Mo2Al3 (Fdd2)

Mo2Al3 was modelled from Nb2Al3 (Fdd2; itself a constructed crystal) by replacing Nb by Mo.

Method
We optimised the atoms and lattice with plane-wave r2SCAN in our DFT code, keeping the symmetry. We then ran the hybrid HSE06 (our DFT code) on the result. For comparison we relaxed it with PBEsol (our DFT code).

Computing times, on virtual CPUs of a shared AMD EPYC server
Method | k-points | One run
r2SCAN (our DFT code) | 7×7×7 | 57 s on 1 CPU
PBEsol (our DFT code) | 7×7×7 | 43 s on 1 CPU
MS2 (VASP) | 7×7×7 | not given
HSE06 (our DFT code) | 7×7×7 | 2.5 min on 6 CPUs
HISS+SOC (our DFT code) | 7×7×7 | 5.8 min on 16 CPUs
PBEsol+DMFT (w2dynamics) | 8×8×8 | not given
One run is the wall time to compute the 10-atom cell from scratch, at fixed geometry with those k-points, plus any analysis of its bands, orbitals and charges, which differs between methods. DMFT's k-points and times are for primitive cells, which can have fewer atoms, and one run covers its bands and all the iterations of its loop.

The resistivity is only the part that phonons cause in a perfect, ordered crystal, by the Boltzmann equation with harmonic phonons and no thermal expansion. In tests, half of 74 compounds measured 1.1 to 2 times r2SCAN's value, or 1.2 to 2.1 times PBEsol's, in part from their defects. A quarter measured more, carbides often several times as much, and a few about a third less than was computed. With a mean free path under about 3 nm a real metal's resistivity begins to saturate. That is left out, and may be why PBEsol puts titanium's and vanadium's about 25% high. Vanadium's is 60% high in r2SCAN, which makes its coupling too strong. The mean over directions is the inverse of the mean conductivity, and is near a polycrystal's value. HSE06 tends to make a metal's bands too wide and its moments too large, so a GGA is often nearer to measurement. The density of states is a broadened average over interpolated bands, and can be 20% or more from the value at the Fermi level itself.

Structure
Orthorhombic, Fdd2 (No. 43), with a = 9.012 Å, b = 12.629 Å, c = 5.256 Å
Al 8a (0, 0, 0.099), 16b (0.064, 0.1100, 0.517)
Mo 16b (0.063, 0.1937, 0.002)

Properties
Property | r2SCAN | HSE06 | PBEsol
Formation energy (eV/atom) | −0.146 | n/a | −0.102
Volume per atom (Å³) | 14.95 | n/a | 14.83
Resistivity from phonons at 300 K (mean over directions), in μΩ cm | 78.4 | n/a | 92.4
Bulk modulus (GPa) | n/a | n/a | 167
Density of states at E_F (states/eV per atom) | 0.61 | 0.45 | 0.70

It has no band gap in r2SCAN, and the states at the Fermi level are mainly Mo d. It has none in HSE06 or HISS+SOC either. Dynamical mean-field theory (PBEsol+DMFT in w2dynamics; U = 3.2 eV and J = 0.53 eV on Mo d) describes the paramagnet at 600 K. Such results depend on U and J. The paramagnet is a Fermi liquid. It has a mass enhancement of 1.2 and no large unscreened d moment.

Stability
At 0 K, r2SCAN finds no imaginary vibration in a supercell of 80 atoms.